Relaxed structures from a DFT study of Th at the coincidence interface of Ir(111) with Si-terminated 3C-SiC(111)

They can include metastable forms and reference structures, such as a clean host or a free molecule. Learned potentials proposed many of the starting structures, and made any amorphous part.

A periodic cell (Ir107Th), relaxed in r2SCAN:
108
Lattice="11.5349 0 0 0 11.5349 0 0 0 11.5349" pbc="T T T"
Ir 3.852 0.001 0.002
Th 7.69 0 0
Ir 1.922 1.922 0
Ir 5.7 1.988 0.001
Ir 9.678 1.989 0
Ir 7.69 3.837 0.001
Ir 0.037 3.882 0
Ir 3.808 3.882 -0.001
Ir 1.922 5.767 0
Ir 5.769 5.767 0
Ir 9.611 5.767 0
Ir 0.036 7.652 0.001
Ir 3.807 7.653 0
Ir 7.689 7.698 -0.001
Ir 5.701 9.546 0
Ir 9.678 9.547 -0.001
Ir 1.923 9.613 0
Ir 1.922 0 1.922
Ir 0.011 1.928 1.93
Ir 3.833 1.929 1.929
Ir 1.922 3.845 1.93
Ir 5.76 3.856 1.929
Ir 9.618 3.856 1.929
Ir 0 5.767 1.93
Ir 3.844 5.767 1.931
Ir 7.689 5.768 1.922
Ir 1.921 7.689 1.93
Ir 5.761 7.678 1.929
Ir 9.619 7.679 1.93
Ir 0.011 9.607 1.93
Ir 3.833 9.605 1.929
Ir 5.7 0 1.989
Ir 7.689 1.989 1.988
Ir 7.689 9.545 1.989
Ir 9.68 11.534 1.989
Ir 7.689 -0.001 3.837
Ir 1.921 1.93 3.846
Ir 0 3.847 3.846
Ir 3.843 3.846 3.846
Ir 1.921 5.767 3.85
Ir 5.758 5.768 3.845
Ir 9.62 5.767 3.846
Ir 0.001 7.689 3.846
Ir 3.844 7.689 3.845
Ir 1.922 9.604 3.846
Ir 0.036 0 3.883
Ir 3.808 -0.001 3.883
Ir 5.76 1.93 3.856
Ir 9.619 1.928 3.856
Ir 7.689 3.881 3.883
Ir 7.689 7.652 3.883
Ir 5.761 9.605 3.857
Ir 9.618 9.607 3.857
Ir 1.922 0 5.768
Ir 5.768 -0.001 5.767
Ir 9.611 0 5.768
Ir 0.001 1.93 5.767
Ir 3.843 1.93 5.768
Ir 7.69 1.922 5.768
Ir 1.922 3.848 5.768
Ir 5.759 3.846 5.768
Ir 9.621 3.845 5.767
Ir 0.003 5.767 5.767
Ir 3.841 5.767 5.768
Ir 7.69 5.767 5.768
Ir 1.922 7.687 5.767
Ir 5.758 7.69 5.768
Ir 9.62 7.689 5.767
Ir 0.001 9.605 5.767
Ir 3.843 9.604 5.768
Ir 7.689 9.613 5.768
Ir 0.036 0 7.653
Ir 3.807 -0.001 7.652
Ir 7.69 0 7.698
Ir 1.922 1.931 7.689
Ir 5.761 1.928 7.678
Ir 9.618 1.929 7.678
Ir 0.001 3.846 7.69
Ir 3.843 3.846 7.689
Ir 7.689 3.882 7.652
Ir 1.923 5.767 7.686
Ir 5.759 5.768 7.689
Ir 9.621 5.767 7.69
Ir 0.001 7.689 7.689
Ir 3.844 7.688 7.689
Ir 7.69 7.653 7.652
Ir 1.923 9.604 7.689
Ir 5.76 9.607 7.679
Ir 9.619 9.605 7.679
Ir 5.699 0.001 9.546
Ir 9.679 -0.001 9.546
Ir 7.69 1.989 9.547
Ir 7.689 9.546 9.547
Ir 1.922 -0.001 9.613
Ir 0.011 1.929 9.606
Ir 3.833 1.928 9.605
Ir 1.923 3.845 9.605
Ir 5.76 3.856 9.605
Ir 9.618 3.856 9.606
Ir 0 5.768 9.605
Ir 3.844 5.767 9.605
Ir 7.69 5.767 9.613
Ir 1.922 7.69 9.605
Ir 5.761 7.678 9.606
Ir 9.619 7.679 9.606
Ir 0.011 9.605 9.606
Ir 3.833 9.607 9.605
Ir 11.527 11.534 11.533

A periodic cell (Ir108Th), relaxed in r2SCAN:
109
Lattice="11.5349 0 0 0 11.5349 0 0 0 11.5349" pbc="T T T"
Th 0.007 0.06 0.009
Ir 3.868 0.115 0.007
Ir 7.679 0.119 0.009
Ir 1.988 2.045 0.009
Ir 5.775 1.954 0.01
Ir 9.559 2.045 0.012
Ir 0.007 3.822 0.009
Ir 3.948 3.846 0.012
Ir 7.604 3.854 0.009
Ir 2.279 5.739 0.005
Ir 9.288 5.745 0.006
Ir 5.774 5.792 0.011
Ir 0.025 6.465 0.026
Ir 3.94 7.707 0.01
Ir 7.609 7.705 0.01
Ir 11.53 8.678 0
Ir 2.23 9.688 0.011
Ir 5.774 9.678 0.01
Ir 9.306 9.691 0.011
Ir 5.772 0.054 1.941
Ir 1.937 3.915 1.943
Ir 9.609 3.914 1.944
Ir 1.911 7.721 1.915
Ir 9.636 7.726 1.916
Ir 1.988 0.037 1.993
Ir 9.559 0.037 1.99
Ir 0.005 2.043 1.99
Ir 3.871 1.973 1.95
Ir 7.676 1.974 1.952
Ir 5.775 3.882 1.958
Ir 3.891 5.808 1.974
Ir 7.66 5.809 1.971
Ir 5.774 7.744 1.954
Ir 3.892 9.664 1.963
Ir 7.652 9.664 1.965
Ir 0.007 9.687 2.233
Ir 0 5.742 2.281
Ir 3.893 0.048 3.898
Ir 7.654 0.05 3.898
Ir 0.004 0.114 3.872
Ir 1.947 1.973 3.876
Ir 5.773 1.978 3.865
Ir 9.6 1.975 3.875
Ir 3.862 3.893 3.866
Ir 7.684 3.893 3.865
Ir 1.969 5.806 3.894
Ir 5.774 5.82 3.86
Ir 9.574 5.81 3.896
Ir 0.005 7.708 3.945
Ir 3.862 7.741 3.866
Ir 7.684 7.741 3.866
Ir 1.958 9.664 3.896
Ir 5.773 9.651 3.856
Ir 9.589 9.663 3.897
Ir 0.008 3.848 3.951
Ir 5.773 0.034 5.777
Ir 1.938 0.054 5.777
Ir 9.61 0.057 5.776
Ir 0.006 1.954 5.778
Ir 3.862 1.978 5.777
Ir 7.684 1.978 5.778
Ir 1.955 3.881 5.778
Ir 5.774 3.91 5.777
Ir 9.593 3.883 5.778
Ir 0.006 5.791 5.778
Ir 3.854 5.822 5.777
Ir 7.691 5.821 5.779
Ir 1.948 7.745 5.778
Ir 5.773 7.732 5.777
Ir 9.597 7.745 5.778
Ir 0.007 9.678 5.778
Ir 3.852 9.652 5.776
Ir 7.694 9.651 5.777
Ir 0.006 3.853 7.607
Ir 0.005 7.706 7.613
Ir 7.653 0.049 7.656
Ir 0.006 0.119 7.682
Ir 3.894 0.05 7.658
Ir 1.948 1.974 7.678
Ir 5.774 1.979 7.69
Ir 9.601 1.974 7.679
Ir 3.862 3.893 7.689
Ir 7.685 3.894 7.689
Ir 1.968 5.809 7.664
Ir 5.775 5.821 7.694
Ir 9.578 5.811 7.663
Ir 3.863 7.741 7.688
Ir 7.685 7.74 7.689
Ir 1.962 9.664 7.657
Ir 5.773 9.652 7.698
Ir 9.587 9.667 7.656
Ir 0.002 5.745 9.291
Ir 0.007 9.691 9.311
Ir 1.987 0.038 9.563
Ir 9.558 0.039 9.563
Ir 5.773 0.056 9.614
Ir 0.008 2.045 9.563
Ir 3.871 1.975 9.604
Ir 7.676 1.975 9.604
Ir 1.94 3.914 9.611
Ir 5.775 3.883 9.597
Ir 9.608 3.913 9.611
Ir 3.893 5.81 9.578
Ir 7.659 5.81 9.583
Ir 1.911 7.726 9.64
Ir 5.773 7.746 9.601
Ir 9.636 7.729 9.639
Ir 3.892 9.663 9.593
Ir 7.652 9.666 9.59

A periodic cell (C36Ir71Si36Th), relaxed in r2SCAN with the first 30 atoms held:
144
Lattice="8.1561 4.7089 0 -8.1561 4.7089 0 0 0 23.4848" pbc="T T T"
Si -2.705 1.571 20.454
Si -0.006 3.128 20.454
Si -2.704 4.687 20.454
Si 2.733 4.686 20.454
Si -5.423 6.28 20.454
Si 0.014 6.28 20.454
Si -2.725 7.837 20.454
Si 2.712 7.837 20.454
Si 0.015 9.395 20.454
C -1.805 3.129 20.968
C 3.632 3.129 20.968
C 0.914 7.838 20.968
C 0.914 1.559 21.086
C -4.524 4.698 21.055
C 0.914 4.698 21.055
C 6.351 4.698 21.055
C -1.805 6.268 21.086
C 3.632 6.268 21.086
Ir -0.452 0.756 23.014
Ir -4.537 3.143 23.014
Ir 0.901 3.143 23.014
Ir -5.864 5.487 23.014
Ir -3.17 5.465 23.014
Ir -0.427 5.487 23.014
Ir 2.267 5.465 23.014
Ir 5.011 5.487 23.014
Ir -1.818 7.852 23.014
Ir -1.805 3.129 23.057
Ir 3.632 3.129 23.057
Ir 0.914 7.838 23.057
Ir -3.172 2.336 1.733
Ir -0.432 2.341 1.738
Ir 2.265 2.333 1.737
Ir -7.25 4.712 1.738
Ir -4.523 4.696 1.677
Ir -1.812 4.71 1.733
Ir 0.912 4.7 1.677
Ir 3.628 4.711 1.733
Ir 6.347 4.695 1.678
Ir -0.452 7.043 1.733
Ir 2.283 7.049 1.734
Ir -3.153 7.051 1.735
Ir -1.803 1.557 3.918
Ir -5.881 3.918 3.917
Ir -3.166 3.912 3.931
Ir -0.441 3.916 3.918
Ir 2.27 3.913 3.918
Ir 4.992 3.917 3.931
Ir -4.524 6.265 3.92
Ir -1.806 6.268 3.949
Ir 0.915 6.268 3.931
Ir 3.631 6.269 3.949
Ir -0.448 8.625 3.919
Ir 0.913 1.559 3.965
Ir -4.523 3.136 6.14
Ir -1.827 3.144 6.138
Ir 3.657 3.144 6.137
Ir -3.175 5.501 6.139
Ir -0.451 5.467 6.138
Ir 2.27 5.48 6.141
Ir 5 5.484 6.141
Ir -1.783 7.841 6.139
Ir 0.915 7.812 6.138
Ir -0.451 0.785 6.153
Ir 0.926 3.13 6.152
Ir -5.886 5.475 6.152
Ir -3.176 2.36 8.349
Ir -0.46 2.357 8.346
Ir 2.29 2.353 8.348
Ir -7.242 4.681 8.345
Ir 3.651 4.704 8.347
Ir 2.268 7.036 8.348
Ir -4.529 4.712 8.371
Ir -1.806 4.699 8.358
Ir 0.908 4.689 8.371
Ir 6.365 4.7 8.371
Ir -3.163 7.055 8.359
Ir -0.443 7.053 8.36
Ir 3.635 6.268 10.549
Ir -1.93 1.545 10.581
Ir -5.803 3.812 10.579
Ir -0.45 3.949 10.608
Ir 5.01 3.866 10.601
Ir -3.129 3.957 10.6
Ir 2.323 4.033 10.579
Ir -4.491 6.257 10.608
Ir -1.804 6.271 10.556
Ir 0.864 6.277 10.601
Ir -0.47 8.602 10.607
Th 0.914 1.559 10.838
Si -2.632 1.559 12.897
Si -5.467 3.197 12.897
Si 5.405 3.199 12.895
Si -2.75 4.628 12.895
Si 2.688 4.631 12.897
Si 0.09 6.269 12.894
Si -0.087 3.302 12.963
Si -5.232 6.265 12.963
Si -0.093 9.239 12.963
C 0.915 1.56 13.413
C -1.804 6.268 13.428
C 3.634 6.268 13.436
C -1.827 3.136 13.636
C 3.651 3.146 13.635
C -4.504 4.679 13.64
C 0.922 4.725 13.64
C 6.325 4.692 13.64
C 0.921 7.815 13.635
Si 0.914 1.559 15.397
Si -1.804 6.268 15.406
Si 3.633 6.268 15.411
Si -1.813 3.131 15.482
Si 3.639 3.136 15.482
Si -4.516 4.691 15.486
Si 0.918 4.708 15.487
Si 6.341 4.697 15.486
Si 0.917 7.829 15.482
C -0.89 1.562 16.06
C -3.621 3.116 16.078
C 1.818 3.121 16.06
C -6.342 4.705 16.06
C -0.905 4.707 16.066
C 4.53 4.709 16.078
C -3.607 6.27 16.066
C 1.834 6.271 16.078
C -0.901 7.828 16.066
Si -0.891 1.561 17.948
Si 1.817 3.121 17.948
Si -6.341 4.705 17.948
Si -3.62 3.121 17.957
Si -0.904 4.705 17.951
Si 4.533 4.705 17.957
Si -3.61 6.27 17.951
Si 1.829 6.27 17.957
Si -0.901 7.831 17.951
C -5.421 3.132 18.562
C 0.017 3.13 18.558
C -2.717 4.706 18.561
C 2.719 4.705 18.562
C -5.433 6.259 18.558
C 0.004 6.26 18.561
C 5.443 6.259 18.562
C -2.702 7.839 18.561
C 0.002 9.415 18.558

A periodic cell (C36Ir71Si36Th), relaxed in r2SCAN with the first 30 atoms held:
144
Lattice="8.1561 4.7089 0 -8.1561 4.7089 0 0 0 23.4848" pbc="T T T"
Si -2.705 1.571 20.454
Si -0.006 3.128 20.454
Si -2.704 4.687 20.454
Si 2.733 4.686 20.454
Si -5.423 6.28 20.454
Si 0.014 6.28 20.454
Si -2.725 7.837 20.454
Si 2.712 7.837 20.454
Si 0.015 9.395 20.454
C -1.805 3.129 20.968
C 3.632 3.129 20.968
C 0.914 7.838 20.968
C 0.914 1.559 21.086
C -4.524 4.698 21.055
C 0.914 4.698 21.055
C 6.351 4.698 21.055
C -1.805 6.268 21.086
C 3.632 6.268 21.086
Ir -0.452 0.756 23.014
Ir -4.537 3.143 23.014
Ir 0.901 3.143 23.014
Ir -5.864 5.487 23.014
Ir -3.17 5.465 23.014
Ir -0.427 5.487 23.014
Ir 2.267 5.465 23.014
Ir 5.011 5.487 23.014
Ir -1.818 7.852 23.014
Ir -1.805 3.129 23.057
Ir 3.632 3.129 23.057
Ir 0.914 7.838 23.057
Ir -3.171 2.338 1.732
Ir -0.436 2.344 1.733
Ir 2.265 2.336 1.739
Ir -7.248 4.71 1.736
Ir -4.525 4.697 1.669
Ir -1.811 4.71 1.743
Ir 0.911 4.697 1.668
Ir 3.625 4.71 1.736
Ir 6.348 4.7 1.68
Ir -3.151 7.047 1.732
Ir -0.455 7.042 1.732
Ir 2.284 7.052 1.744
Ir -1.802 1.532 3.9
Ir -5.881 3.919 3.931
Ir -3.168 3.914 3.926
Ir -0.442 3.915 3.924
Ir 2.271 3.916 3.932
Ir 4.993 3.91 3.928
Ir -4.54 6.273 3.898
Ir 0.93 6.272 3.898
Ir -0.446 8.617 3.931
Ir 0.91 1.558 3.959
Ir -1.806 6.271 3.957
Ir 3.638 6.266 3.957
Ir -0.455 0.775 6.146
Ir -1.801 3.108 6.142
Ir -5.885 5.479 6.144
Ir -3.18 5.497 6.127
Ir -0.432 5.48 6.117
Ir 2.274 5.497 6.14
Ir 4.998 5.467 6.145
Ir -4.504 3.136 6.151
Ir 0.917 3.136 6.151
Ir 3.629 3.129 6.184
Ir -1.792 7.827 6.162
Ir 0.919 7.838 6.183
Ir -3.206 2.285 8.342
Ir -4.598 4.697 8.342
Ir 0.988 4.699 8.339
Ir -0.397 2.29 8.36
Ir 2.269 2.347 8.39
Ir -7.235 4.705 8.388
Ir 3.637 4.708 8.383
Ir 6.357 4.7 8.38
Ir 2.279 7.048 8.38
Ir -3.188 7.124 8.385
Ir -0.418 7.121 8.382
Th -1.815 4.723 8.626
Ir 0.932 1.537 10.574
Ir -1.848 1.591 10.611
Ir -5.871 3.862 10.621
Ir 5.009 3.907 10.613
Ir 2.32 3.953 10.612
Ir 0.861 6.25 10.59
Ir -4.556 6.251 10.614
Ir 3.636 6.26 10.576
Ir -0.418 8.678 10.622
Ir -0.312 3.827 10.796
Ir -3.227 3.895 10.841
Ir -1.81 6.349 10.988
Si -2.633 1.574 12.9
Si -5.461 3.201 12.906
Si 5.404 3.212 12.915
Si 2.69 4.638 12.896
Si -5.35 6.267 12.9
Si 0.092 6.263 12.904
Si -0.028 9.345 12.902
Si -0.035 3.175 13.012
Si -2.737 4.643 12.993
C 3.634 6.274 13.435
C 0.919 1.553 13.456
C -1.798 6.279 13.473
C 3.632 3.132 13.604
C -4.53 4.706 13.637
C 0.922 4.701 13.629
C 6.353 4.708 13.61
C 0.915 7.838 13.604
C -1.807 3.123 13.666
Si 0.918 1.554 15.422
Si -1.8 6.275 15.43
Si 3.633 6.271 15.407
Si -1.808 3.125 15.503
Si 3.633 3.131 15.461
Si -4.529 4.7 15.485
Si 0.919 4.704 15.482
Si 6.351 4.703 15.467
Si 0.915 7.838 15.461
C -0.887 1.558 16.075
C -3.625 3.121 16.076
C 1.82 3.121 16.064
C -6.344 4.701 16.072
C -0.903 4.708 16.073
C 4.533 4.707 16.059
C -3.608 6.274 16.064
C 1.831 6.275 16.065
C -0.899 7.834 16.063
Si 1.82 3.123 17.95
Si 4.534 4.704 17.946
Si -0.891 1.558 17.956
Si -3.622 3.123 17.956
Si -6.341 4.702 17.954
Si -0.902 4.706 17.956
Si -3.611 6.272 17.951
Si 1.827 6.272 17.95
Si -0.899 7.834 17.95
C -5.421 3.13 18.563
C 0.019 3.131 18.56
C -2.718 4.707 18.56
C 2.721 4.707 18.558
C -5.433 6.26 18.559
C 0.005 6.262 18.56
C 5.441 6.259 18.561
C -2.701 7.841 18.558
C 0.002 9.414 18.563

A periodic cell (C36Ir71Si36Th), relaxed in r2SCAN with the first 30 atoms held:
144
Lattice="8.1561 4.7089 0 -8.1561 4.7089 0 0 0 23.4848" pbc="T T T"
Si -2.705 1.571 20.454
Si -0.006 3.128 20.454
Si -2.704 4.687 20.454
Si 2.733 4.686 20.454
Si -5.423 6.28 20.454
Si 0.014 6.28 20.454
Si -2.725 7.837 20.454
Si 2.712 7.837 20.454
Si 0.015 9.395 20.454
C -1.805 3.129 20.968
C 3.632 3.129 20.968
C 0.914 7.838 20.968
C 0.914 1.559 21.086
C -4.524 4.698 21.055
C 0.914 4.698 21.055
C 6.351 4.698 21.055
C -1.805 6.268 21.086
C 3.632 6.268 21.086
Ir -0.452 0.756 23.014
Ir -4.537 3.143 23.014
Ir 0.901 3.143 23.014
Ir -5.864 5.487 23.014
Ir -3.17 5.465 23.014
Ir -0.427 5.487 23.014
Ir 2.267 5.465 23.014
Ir 5.011 5.487 23.014
Ir -1.818 7.852 23.014
Ir -1.805 3.129 23.057
Ir 3.632 3.129 23.057
Ir 0.914 7.838 23.057
Ir -3.171 2.335 1.737
Ir -0.433 2.343 1.729
Ir 2.264 2.337 1.727
Ir -7.249 4.709 1.738
Ir -4.525 4.697 1.668
Ir -1.809 4.711 1.727
Ir 0.912 4.697 1.676
Ir 3.624 4.711 1.728
Ir 6.349 4.698 1.669
Ir -0.451 7.042 1.728
Ir 2.283 7.047 1.728
Ir -3.154 7.05 1.738
Ir 0.913 1.537 3.92
Ir -1.798 1.555 3.924
Ir -5.876 3.913 3.92
Ir -3.165 3.92 3.921
Ir -0.446 3.915 3.922
Ir 2.274 3.913 3.922
Ir 4.994 3.923 3.922
Ir -4.528 6.264 3.921
Ir -1.824 6.279 3.921
Ir 0.915 6.269 3.923
Ir 3.65 6.279 3.92
Ir -0.452 8.62 3.923
Ir -0.448 0.776 6.138
Ir -4.505 3.13 6.134
Ir 0.925 3.11 6.106
Ir -5.89 5.47 6.134
Ir -3.173 5.499 6.136
Ir -0.464 5.488 6.106
Ir 2.284 5.5 6.109
Ir 4.994 5.482 6.137
Ir -1.801 7.84 6.136
Ir -1.794 3.136 6.181
Ir 3.625 3.135 6.18
Ir 0.916 7.829 6.18
Ir -0.479 2.275 8.349
Ir 2.303 2.276 8.336
Ir -1.876 4.711 8.338
Ir 3.713 4.705 8.349
Ir -0.487 7.121 8.347
Ir 2.321 7.113 8.338
Ir -3.163 2.351 8.376
Ir -7.235 4.698 8.376
Ir -4.521 4.698 8.375
Ir 6.352 4.702 8.38
Ir -3.166 7.052 8.376
Th 0.916 4.7 8.612
Ir -1.885 1.551 10.617
Ir 0.915 1.603 10.561
Ir 5.043 3.85 10.615
Ir -5.85 3.884 10.618
Ir -3.151 3.958 10.619
Ir -1.767 6.248 10.561
Ir 3.597 6.248 10.56
Ir -4.566 6.258 10.615
Ir -0.413 8.699 10.613
Ir -0.524 3.832 10.825
Ir 2.387 3.888 10.827
Ir 0.882 6.38 10.827
Si -2.634 1.559 12.913
Si -5.47 3.194 12.91
Si 5.407 3.195 12.913
Si -2.748 4.631 12.91
Si -5.353 6.27 12.909
Si -0.031 9.341 12.912
Si 0.008 3.182 12.997
Si 2.679 4.674 12.998
Si 0.053 6.24 12.997
C 0.925 1.545 13.466
C -1.823 6.265 13.467
C 3.639 6.286 13.468
C -1.801 3.124 13.625
C 3.634 3.134 13.624
C -4.524 4.699 13.617
C 6.351 4.698 13.618
C 0.908 7.837 13.624
C 0.914 4.698 13.695
Si 0.919 1.55 15.426
Si -1.815 6.268 15.427
Si 3.637 6.277 15.427
Si -1.806 3.129 15.479
Si 3.633 3.128 15.479
Si -4.524 4.699 15.472
Si 0.913 4.698 15.526
Si 6.351 4.698 15.472
Si 0.914 7.839 15.479
C -0.889 1.56 16.069
C -3.618 3.125 16.074
C 1.821 3.114 16.083
C -6.339 4.701 16.074
C -0.912 4.705 16.084
C 4.533 4.706 16.069
C -3.614 6.27 16.074
C 1.832 6.276 16.083
C -0.903 7.829 16.069
Si -0.893 1.56 17.952
Si -3.618 3.125 17.956
Si 1.82 3.119 17.96
Si -6.339 4.701 17.955
Si -0.907 4.703 17.961
Si 4.535 4.703 17.952
Si -3.614 6.269 17.955
Si 1.828 6.273 17.96
Si -0.901 7.832 17.952
C -5.419 3.131 18.566
C 0.016 3.129 18.564
C -2.719 4.707 18.566
C 2.721 4.706 18.564
C -5.433 6.257 18.566
C 0.004 6.26 18.564
C 5.442 6.26 18.561
C -2.702 7.839 18.561
C 0.002 9.414 18.561

A periodic cell (C36Ir71Si36Th), relaxed in r2SCAN with the first 30 atoms held:
144
Lattice="8.1561 4.7089 0 -8.1561 4.7089 0 0 0 23.4848" pbc="T T T"
Si -2.705 1.571 20.454
Si -0.006 3.128 20.454
Si -2.704 4.687 20.454
Si 2.733 4.686 20.454
Si -5.423 6.28 20.454
Si 0.014 6.28 20.454
Si -2.725 7.837 20.454
Si 2.712 7.837 20.454
Si 0.015 9.395 20.454
C -1.805 3.129 20.968
C 3.632 3.129 20.968
C 0.914 7.838 20.968
C 0.914 1.559 21.086
C -4.524 4.698 21.055
C 0.914 4.698 21.055
C 6.351 4.698 21.055
C -1.805 6.268 21.086
C 3.632 6.268 21.086
Ir -0.452 0.756 23.014
Ir -4.537 3.143 23.014
Ir 0.901 3.143 23.014
Ir -5.864 5.487 23.014
Ir -3.17 5.465 23.014
Ir -0.427 5.487 23.014
Ir 2.267 5.465 23.014
Ir 5.011 5.487 23.014
Ir -1.818 7.852 23.014
Ir -1.805 3.129 23.057
Ir 3.632 3.129 23.057
Ir 0.914 7.838 23.057
Ir -3.177 2.341 1.735
Ir 2.264 2.343 1.736
Ir -0.437 2.35 1.737
Ir -7.252 4.718 1.731
Ir -4.528 4.704 1.669
Ir -1.814 4.718 1.736
Ir 0.907 4.704 1.669
Ir 3.623 4.719 1.732
Ir 6.346 4.705 1.669
Ir -3.157 7.057 1.734
Ir -0.455 7.053 1.737
Ir 2.28 7.057 1.734
Ir -1.81 1.573 3.916
Ir 0.906 1.579 3.947
Ir -5.888 3.933 3.911
Ir -3.172 3.93 3.919
Ir -0.449 3.933 3.93
Ir 2.261 3.931 3.917
Ir 4.986 3.933 3.913
Ir -4.529 6.28 3.922
Ir -1.813 6.282 3.946
Ir 0.908 6.279 3.92
Ir -0.457 8.639 3.919
Ir 3.625 6.285 3.952
Ir -0.463 0.786 6.114
Ir -4.52 3.162 6.133
Ir -5.901 5.498 6.128
Ir -3.189 5.515 6.126
Ir -0.457 5.495 6.148
Ir 2.27 5.518 6.115
Ir 4.991 5.502 6.132
Ir -1.807 7.853 6.125
Ir -1.813 3.149 6.168
Ir 0.91 3.157 6.153
Ir 3.62 3.159 6.163
Ir 0.911 7.853 6.162
Ir -7.256 4.718 8.326
Ir -4.541 4.74 8.345
Ir 3.639 4.75 8.333
Ir 6.35 4.716 8.333
Ir -3.193 7.079 8.329
Ir -0.461 7.083 8.348
Ir 2.268 7.074 8.349
Ir -3.181 2.387 8.362
Ir -0.449 2.366 8.368
Ir 2.247 2.377 8.353
Ir -1.809 4.729 8.367
Ir 0.908 4.734 8.365
Ir -1.93 1.534 10.548
Ir 0.96 1.541 10.504
Ir 3.595 6.308 10.521
Ir -1.848 6.389 10.483
Ir -5.874 3.904 10.632
Ir 4.997 3.909 10.629
Ir -3.219 3.99 10.588
Ir 2.357 3.963 10.556
Ir -4.576 6.297 10.61
Ir 0.856 6.378 10.582
Ir -0.43 8.709 10.604
Th -0.449 3.92 10.986
Si 2.727 4.594 12.845
Si 5.53 6.212 12.846
Si -5.455 3.173 12.881
Si 5.41 3.187 12.877
Si -2.795 4.655 12.899
Si -5.322 6.239 12.891
Si 0.084 6.316 12.899
Si -0.027 9.303 12.89
C 3.643 6.244 13.426
C -1.799 6.255 13.441
Si 0.068 3.017 13.528
C 0.977 1.445 13.553
C -1.776 3.105 13.585
C 3.64 3.103 13.611
C -4.522 4.668 13.633
C 0.916 4.659 13.586
C 6.367 4.678 13.613
C 0.935 7.821 13.627
Si 3.646 6.24 15.385
Si -1.8 6.257 15.405
Si 0.954 1.487 15.511
Si -1.808 3.111 15.492
Si 3.647 3.11 15.458
Si -4.509 4.677 15.478
Si 0.928 4.692 15.495
Si 6.358 4.675 15.462
Si 0.922 7.813 15.473
C -0.882 1.538 16.076
C -3.612 3.095 16.058
C 1.831 3.1 16.075
C -6.314 4.652 16.104
C -0.898 4.69 16.062
C 4.542 4.686 16.057
C -3.601 6.252 16.062
C 1.844 6.25 16.057
C -0.892 7.812 16.062
Si 4.54 4.69 17.945
Si -3.605 6.259 17.949
Si -0.896 7.82 17.949
Si -0.891 1.547 17.964
Si -3.61 3.106 17.953
Si 1.828 3.113 17.963
Si -6.328 4.679 17.977
Si -0.899 4.693 17.955
Si 1.833 6.253 17.952
C 0.021 3.12 18.557
C -2.713 4.694 18.554
C 2.728 4.695 18.557
C -5.427 6.247 18.559
C 0.01 6.25 18.554
C 5.445 6.247 18.558
C -2.697 7.829 18.555
C 2.745 7.819 18.56
C 0.008 9.402 18.559
